Relaxed structures: Mo3Pt on amorphous SiO2

The learned potential PET-MAD made the oxide and the electrode by melting and quenching. DFT then relaxed the atoms toward forces of 0.1 eV/Å.

A periodic stack of oxide and electrode (Mo59O68Pt19Si34), relaxed in r2SCAN:
180
Lattice="10.5 0 0 0 10.5 0 0 0 25.0084" pbc="T T T"
O 9.186 2.723 0.178
Si 6.691 5.043 0.342
O 5.47 9.751 0.492
Si 3.964 6.143 0.574
O 8.055 10.04 0.622
O 3.158 4.731 0.68
Si 4.175 0.236 0.762
O 0.84 5.784 0.801
Si 0.428 7.362 0.771
O 5.496 5.903 0.939
O 9.305 7.412 0.87
O 1.063 3.053 1.083
O 2.964 9.764 1.173
Si 1.706 4.535 1.377
O 7.94 5.109 1.357
Si 10.082 2.478 1.496
O 3.452 7.173 1.685
O 9.916 0.894 1.938
O 4.357 1.349 1.931
Si 8.542 6.48 1.949
O 1.141 8.183 1.992
Si 8.436 0.157 2.086
Si 2.733 8.525 2.173
O 7.467 1.409 2.41
O 7.32 7.264 2.64
O 9.558 3.423 2.701
O 1.856 4.597 2.989
O 9.719 6.2 3.005
O 5.804 3.268 3.189
O 8.191 9.596 3.317
Si 4.611 2.102 3.352
O 3.411 8.956 3.587
Si 6.919 2.156 3.736
Si 7.459 8.236 3.924
O 3.213 2.565 4.018
O 5.661 1.223 4.324
Si 9.567 3.436 4.321
Si 2.042 3.67 4.307
O 5.935 8.361 4.514
Si 9.765 6.385 4.603
O 8.194 2.573 4.678
O 0.602 2.944 4.672
O 8.577 7.498 4.931
Si 4.302 8.436 4.875
O 0.791 6.728 5.01
O 9.35 4.863 5.09
O 3.52 7.044 5.259
O 2.502 4.687 5.484
Si 2.169 6.289 5.874
O 4.175 9.442 6.138
Mo 5.385 10.338 7.789
Pt 6.594 7.84 7.856
Mo 2.925 9.455 7.862
Pt 8.273 9.997 7.896
Mo 3.533 4.434 8.132
Pt 1.45 6.398 8.087
Mo 0 1.112 8.206
Mo 2.79 1.466 8.181
Mo 9.047 6.992 8.177
Pt 0.321 8.972 8.161
Pt 1.117 3.568 8.333
Mo 8.904 3.878 8.277
Mo 6.308 4.591 8.333
Mo 4.33 6.803 8.6
Mo 5.148 2.192 8.742
Mo 7.659 1.844 8.981
Mo 10.148 5.271 9.878
Mo 6.54 9.653 9.937
Mo 7.353 6.398 9.952
Mo 2.556 7.977 9.97
Mo 1.393 0.067 10.085
Mo 10.172 2.416 10.296
Mo 2.634 5.19 10.324
Mo 4.083 10.273 10.338
Mo 9.896 7.835 10.407
Mo 9.229 10.306 10.416
Mo 2.908 2.469 10.526
Mo 5.138 4.493 10.571
Mo 7.716 3.779 10.802
Pt 5.087 7.635 10.945
Pt 5.692 1.781 11.232
Mo 7.999 0.848 12.148
Pt 1.106 3.96 12.109
Pt 1.143 6.784 12.057
Mo 7.813 8.191 12.098
Mo 9.102 5.643 12.214
Mo 0.827 1.224 12.306
Pt 2.369 9.32 12.325
Mo 6.511 5.87 12.635
Pt 5.641 9.872 12.602
Pt 9.259 2.967 12.897
Mo 3.714 4.34 12.868
Mo 10.119 9.153 12.909
Mo 3.528 1.3 13.101
Mo 6.373 3.351 13.33
Mo 3.87 6.954 13.255
Pt 0.2 5.426 14.237
Pt 7.841 9.908 14.363
Mo 1.196 0.038 14.618
Pt 8.781 7.339 14.559
Mo 1.64 7.692 14.575
Mo 6.096 7.906 14.622
Mo 3.83 9.492 14.637
Mo 1.505 2.793 14.653
Mo 8.196 4.549 14.686
Mo 5.773 1.001 14.81
Mo 5.408 5.498 15.014
Mo 4.117 3.093 15.201
Mo 2.627 5.264 15.231
Mo 9.027 1.773 15.262
Mo 9.923 9.507 15.909
Mo 3.142 0.934 16.311
Mo 6.604 3.374 16.28
Mo 3.79 7.283 16.357
Mo 0.229 4.132 16.502
Mo 0.358 6.793 16.769
Mo 7.318 0.589 16.901
Pt 8.383 5.697 16.942
Mo 7.631 8.463 16.863
Pt 1.978 9.121 16.919
Mo 5.068 9.49 16.862
Pt 0.452 1.269 17.062
Mo 8.762 2.988 17.445
Pt 4.478 4.674 17.358
Mo 2.329 3.205 17.538
Mo 6.085 6.788 17.578
Mo 5.13 1.921 17.677
Mo 2.02 5.669 18.001
O 6.737 1.105 18.846
O 9.122 1.981 19.346
O 2.233 1.929 19.403
Si 7.076 8.564 19.421
Si 0.391 1.855 19.478
O 6.355 7.003 19.69
Si 7.687 1.682 20.027
O 4.675 2.553 19.983
O 1.651 5.7 20.075
O 0.352 3.374 20.333
O 7.119 3.136 20.451
O 6.043 9.476 20.456
Si 3.248 2.097 20.642
O 0.409 0.743 20.734
O 8.22 8.651 20.702
O 5.298 4.989 20.908
Si 5.644 3.43 20.984
Si 1.427 4.287 21.057
Si 6.282 6.248 21.126
O 7.778 0.734 21.333
O 2.715 3.398 21.46
O 7.762 5.735 21.528
Si 1.702 6.653 21.461
O 3.579 0.87 21.608
O 3.207 7.13 21.587
Si 7.262 9.695 21.556
O 0.717 7.885 21.679
O 5.661 7.246 22.237
Si 0.256 0.584 22.327
O 1.274 5.324 22.324
O 5.364 2.906 22.495
Si 4.184 7.621 22.775
O 9.822 9.813 22.777
O 10.301 2.03 22.922
Si 3.23 0.15 23.015
O 7.819 2.914 23.016
Si 8.457 5.822 22.992
Si 10.342 8.285 23.003
O 3.93 9.193 23.002
O 1.63 0.15 23.062
O 9.12 7.268 23.122
O 7.01 9.459 23.161
O 9.542 4.651 23.328
Si 9.29 3.071 23.617
Si 6.402 2.645 23.708
O 7.203 5.738 23.994
O 3.829 6.79 24.107
O 3.751 0.918 24.347
O 6.442 1.178 24.274
O 0.764 8.059 24.337
Si 6.787 10.163 24.622
O 6.14 3.581 24.988

A periodic stack of oxide and electrode (Mo59O68Pt19Si34), relaxed in r2SCAN:
180
Lattice="10.5 0 0 0 10.5 0 0 0 26.9349" pbc="T T T"
O 6.634 7.537 0.236
O 1.881 7.268 0.389
O 5.364 5.179 0.484
Si 3.151 8.226 0.7
Si 5.02 3.657 0.918
O 9.07 3.756 1.119
O 6.446 2.943 1.213
Si 10.458 4.592 1.218
Si 5.717 6.598 1.187
O 7.316 9.852 1.314
O 1.292 3.701 1.425
O 4.322 7.38 1.437
O 2.792 9.465 1.662
Si 7.877 3.057 1.97
O 3.944 3.675 2.145
O 2.378 1.502 2.214
O 8.384 1.571 2.312
Si 2.436 3.1 2.394
O 10.319 5.605 2.48
Si 7.853 0.08 2.626
O 6.544 6.273 2.557
Si 2.459 0.012 2.834
O 9.053 9.65 3.13
O 7.594 3.923 3.313
O 1.076 10.085 3.521
O 6.73 0.201 3.782
Si 7.151 5.402 3.791
O 2.082 3.552 3.907
Si 10.096 6.204 3.948
O 3.575 0.055 3.996
O 0.062 7.732 4.025
Si 10.297 9.309 4.072
O 8.524 6.085 4.377
O 4.643 7.522 4.682
O 5.986 5.24 4.923
O 0.594 5.466 5.026
O 10.434 1.782 5.077
Si 1.913 4.509 5.184
Si 6.564 0.246 5.394
O 3.305 5.292 5.453
Si 4.711 6.08 5.456
Si 3.708 0.342 5.587
O 9.921 9.761 5.591
O 5.183 1.041 5.747
O 6.372 9.206 5.912
Si 9.519 0.768 6.032
O 7.914 0.935 6.026
O 2.42 1.145 6.127
Si 4.988 8.379 6.069
Si 1.063 2 6.282
O 3.763 9.397 6.338
O 1.529 3.537 6.43
O 5.04 6.912 6.901
O 10.434 1.307 7.349
Mo 9.974 6.097 7.489
Mo 1.648 5.41 8.837
Pt 7.694 6.453 8.905
Mo 9.499 4.443 9.193
Mo 4.879 6.684 9.181
Mo 6.923 3.548 9.348
Pt 5.216 9.426 9.285
Pt 4.543 1.641 9.354
Pt 4.081 4.211 9.359
Pt 8.235 9.154 9.432
Mo 9.543 1.641 9.518
Mo 10.247 7.3 9.516
Mo 2.71 7.831 9.541
Mo 7.083 0.976 9.634
Mo 1.279 3.205 10.13
Mo 2.753 10.341 10.191
Mo 0.205 9.716 10.526
Mo 6.578 7.836 10.996
Mo 2.578 5.487 11.122
Mo 7.72 5.342 11.344
Mo 10.358 5.49 11.328
Mo 5.924 2.893 11.445
Mo 5.24 0.264 11.639
Mo 8.681 2.934 11.584
Mo 0.583 1.33 11.706
Mo 4.181 8.158 11.682
Pt 3.169 2.108 11.796
Pt 5.071 5.458 11.772
Mo 8.289 0.113 11.851
Pt 1.309 7.733 11.895
Pt 8.999 7.667 12.388
Mo 2.523 10.017 12.636
Mo 1.163 3.865 12.916
Mo 3.04 6.163 13.536
Mo 6.776 9.405 13.501
Mo 10.347 9.767 13.474
Mo 6.586 6.889 13.613
Mo 6.701 1.668 13.651
Mo 4.122 3.545 13.739
Mo 6.721 4.323 13.694
Pt 9.492 1.867 13.784
Mo 9.127 5.221 13.958
Mo 4.341 0.614 14.171
Mo 0.691 6.715 14.2
Mo 1.743 1.702 14.255
Pt 4.288 8.367 14.42
Mo 8.753 7.796 15.092
Mo 1.717 9.604 15.168
Mo 8.419 10.417 15.265
Pt 0.178 3.62 15.41
Pt 4.937 5.815 15.523
Mo 2.61 4.274 15.654
Mo 8.049 2.729 15.859
Mo 5.399 3.051 15.857
Mo 7.489 5.444 16.127
Mo 2.469 6.817 16.243
Mo 6.046 0.429 16.309
Mo 6.443 8.184 16.251
Mo 0.043 1.204 16.549
Mo 3.143 1.523 16.502
Pt 10.163 5.985 16.674
Mo 0.328 8.473 16.821
Mo 3.695 9.338 16.832
Pt 8.651 9.58 17.731
Mo 4.163 4.488 17.823
Pt 9.559 3.581 17.862
Mo 7.796 1.551 17.98
Mo 1.518 2.831 17.966
Mo 4.744 7.223 18.016
Mo 1.305 10.492 18.137
Mo 1.915 5.392 18.221
Mo 7.727 6.944 18.244
Pt 6.961 4.089 18.306
Pt 5.237 2.01 18.429
Mo 6.1 9.52 18.553
Pt 2.106 7.963 18.824
Mo 3.808 0.008 18.923
Mo 5.955 6.036 19.585
O 9.386 7.086 19.721
Si 0.294 8.056 20.225
O 2.385 0.13 20.42
O 1.001 2.38 20.492
O 10.366 4.743 20.564
O 10.027 9.389 20.837
Si 9.639 6.112 21.013
Si 1.755 1.192 21.399
Si 0.031 3.364 21.36
O 9.075 2.771 21.558
O 0.273 7.075 21.649
O 8.295 5.831 21.851
O 6.516 2.567 22.08
O 8.379 0.4 22.227
O 2.795 2.05 22.323
Si 9.811 10.106 22.255
O 0.595 0.607 22.408
Si 8.01 1.946 22.415
O 6.133 7.151 22.557
O 3.324 7.285 22.714
O 0.727 3.583 22.824
O 3.096 4.67 22.994
Si 7.366 6.214 23.113
Si 2.273 3.294 23.23
Si 4.796 7.583 23.39
Si 6.496 3.254 23.59
O 9.68 9.16 23.555
O 6.737 4.845 23.678
Si 3.091 6.058 23.812
O 4.922 9.091 23.926
O 7.884 2.447 23.998
O 8.23 7.016 24.212
O 5.164 2.873 24.37
O 4.527 6.434 24.558
O 2.531 2.886 24.777
Si 9.175 8.227 24.758
O 1.908 6.065 24.898
O 3.869 0.694 25.166
Si 3.959 2.293 25.263
Si 4.565 9.768 25.357
O 10.483 7.675 25.504
O 8.348 9.052 25.88
Si 0.999 6.611 26.124
O 3.591 8.788 26.185
O 5.932 9.951 26.166
O 4.242 2.788 26.756
O 0.146 5.407 26.78
Si 7.082 9.073 26.87

A periodic stack of oxide and electrode (Mo59O68Pt19Si34), relaxed in r2SCAN:
180
Lattice="10.5 0 0 0 10.5 0 0 0 27.6133" pbc="T T T"
O 5.085 1.841 0.243
O 8.154 8.736 0.948
Si 9.565 7.942 0.996
O 2.913 0.722 1.205
Si 6.675 9.317 1.163
O 9.754 6.406 1.584
Si 5.726 1.722 1.718
O 6.572 0.339 1.801
O 6.026 8.198 2.113
O 6.344 3.186 2.209
O 10.387 8.676 2.162
O 1.834 6.322 2.388
O 0.764 0.446 2.516
O 4.048 4.74 2.505
Si 2.301 0.928 2.712
O 4.471 1.958 2.813
Si 0.275 5.978 2.806
Si 4.963 3.53 3.084
O 0.192 4.383 3.097
O 1.932 2.436 3.247
Si 3.19 5.956 3.205
Si 10.368 9.848 3.249
O 4.175 7.208 3.487
Si 5.698 7.736 3.591
O 8.885 10.451 3.614
O 2.943 10.438 3.869
Si 0.642 3.107 3.991
O 10.387 6.685 4.232
O 9.776 2.282 4.288
O 6.654 6.588 4.285
O 5.977 9.038 4.531
O 5.122 3.806 4.647
O 2.693 5.521 4.661
O 0.477 9.401 4.663
Si 8.818 1.077 4.796
O 7.27 1.547 5.064
O 1.258 3.462 5.458
Si 3.294 10.37 5.466
O 4.44 1.052 5.557
Si 10.195 6.637 5.842
Si 2.082 4.765 5.934
Si 7.061 6.371 5.854
Si 5.96 1.374 6.049
O 8.642 6.101 6.072
Si 5.736 9.05 6.144
O 9.516 0.41 6.153
Si 5.036 4.062 6.248
O 4.103 9.076 6.152
Si 0.317 9.755 6.293
O 1.922 10.421 6.377
O 6.062 5.29 6.522
O 0.896 5.745 6.519
O 10.262 8.104 6.6
O 3.478 4.327 6.725
O 6.646 7.773 6.668
O 6.375 10.435 6.782
O 5.75 2.741 6.885
Mo 9.696 0.359 8.559
Mo 9.939 8.583 8.81
Mo 7.067 7.845 9.017
Mo 6.791 10.175 9.035
Mo 1.643 10.155 9.091
Mo 4.65 7.805 9.344
Pt 10.353 2.907 9.492
Pt 4.355 0.335 9.584
Mo 2.482 2.256 9.584
Pt 7.786 2.211 9.67
Pt 2.064 7.441 9.657
Pt 8.257 4.895 9.897
Mo 5.617 5.455 9.854
Pt 5.2 2.904 9.988
Mo 2.996 4.898 10.052
Mo 0.457 5.344 10.083
Mo 8.6 10.221 10.905
Pt 8.817 7.39 10.983
Mo 0.821 0.936 11.051
Pt 0.512 8.816 11.281
Pt 5.858 8.995 11.379
Mo 3.044 9.579 11.398
Mo 6.388 1.045 11.655
Mo 3.983 7.059 11.697
Mo 3.617 1.897 11.796
Mo 9.199 2.358 11.907
Mo 6.604 6.345 11.887
Pt 1.345 3.438 12.038
Mo 6.961 3.755 12.126
Mo 1.511 6.213 12.169
Mo 4.235 4.454 12.273
Mo 9.446 5.062 12.343
Pt 10.145 10.241 13.38
Mo 7.602 8.95 13.456
Pt 4.584 10.357 13.511
Mo 2.138 0.999 13.636
Pt 10.142 7.497 13.607
Mo 2.135 8.738 13.574
Mo 7.79 1.03 13.821
Mo 5.193 7.726 13.914
Pt 5.482 2.394 14.019
Mo 10.443 2.387 14.21
Mo 7.865 6.29 14.157
Mo 2.848 3.474 14.319
Mo 3.013 6.276 14.318
Mo 8.235 3.612 14.621
Mo 5.671 5.019 14.562
Mo 0.57 4.949 14.675
Mo 9.017 8.898 15.64
Mo 6.351 10.366 15.649
Pt 1.139 10.214 15.76
Mo 3.764 1.065 15.868
Mo 3.787 8.91 15.853
Mo 1.425 7.519 16.09
Mo 9.217 0.971 16.23
Mo 6.624 7.682 16.201
Mo 9.314 6.235 16.294
Mo 6.749 2.294 16.538
Mo 1.484 2.411 16.473
Mo 4.28 3.606 16.539
Mo 4.242 6.357 16.64
Mo 1.821 4.981 16.891
Mo 6.986 4.974 16.884
Mo 9.474 3.627 16.985
Mo 10.44 9.002 17.93
Mo 2.702 10.24 17.95
Mo 7.787 10.096 18.002
Mo 5.233 8.791 18.057
Pt 5.229 0.861 18.217
Mo 8.066 7.481 18.247
Mo 0.235 1.022 18.329
Mo 2.637 7.642 18.282
Mo 3.084 2.455 18.423
Pt 0.266 6.39 18.547
Mo 8.036 2.176 18.672
Mo 5.679 6.212 18.658
Pt 5.677 3.523 18.835
Pt 0.722 3.696 18.917
O 7.918 0.287 20.11
Si 0.406 9.479 20.317
O 0.526 0.683 20.688
O 7.129 8.363 20.881
O 1.848 9.026 21.035
Si 8.13 9.662 21.249
O 5.484 6.247 21.411
O 2.932 6.704 21.426
O 9.664 9.11 21.363
O 4.532 8.716 21.644
Si 5.9 7.817 21.789
Si 2.958 8.278 21.89
O 1.315 2.83 21.964
O 3.538 4.251 22.098
Si 4.066 5.774 22.133
Si 0.778 1.31 22.152
O 7.693 10.038 22.794
Si 2.194 3.806 22.914
O 1.762 0.45 23.184
O 10.022 1.149 23.229
O 6.419 7.855 23.328
O 1.316 5.104 23.386
O 2.697 8.297 23.501
O 4.224 6.208 23.7
Si 7.179 9.114 24.026
Si 0.553 0.426 24.324
O 2.606 3.032 24.28
Si 3.404 7.307 24.586
Si 1.033 5.634 24.912
O 10.303 6.707 24.907
O 0.228 9.466 24.928
O 6.095 9.943 24.915
O 8.34 8.52 25.008
O 2.309 6.485 25.448
O 0.803 1.51 25.515
Si 9.863 8.185 25.467
Si 1.732 2.847 25.642
O 4.306 8.142 25.62
O 0.9 4.259 25.816
Si 5.014 9.529 26.053
O 3.856 0.142 26.341
O 2.729 2.53 26.875
O 10.074 8.072 27.08
O 5.845 9.302 27.412
Si 3.599 1.298 27.461
